Relaxed crystal structures

Nd3TlC (Pm-3m), relaxed in r2SCAN:
{"group": "Pm-3m", "cell": {"a": 5.126}, "sites": [["Nd", "3c", 0, 0.5, 0.5], ["Tl", "1a", 0, 0, 0], ["C", "1b", 0.5, 0.5, 0.5]]}

K3OI (Pm-3m), relaxed in r2SCAN:
{"group": "Pm-3m", "cell": {"a": 5.296}, "sites": [["K", "3c", 0, 0.5, 0.5], ["I", "1a", 0, 0, 0], ["O", "1b", 0.5, 0.5, 0.5]]}
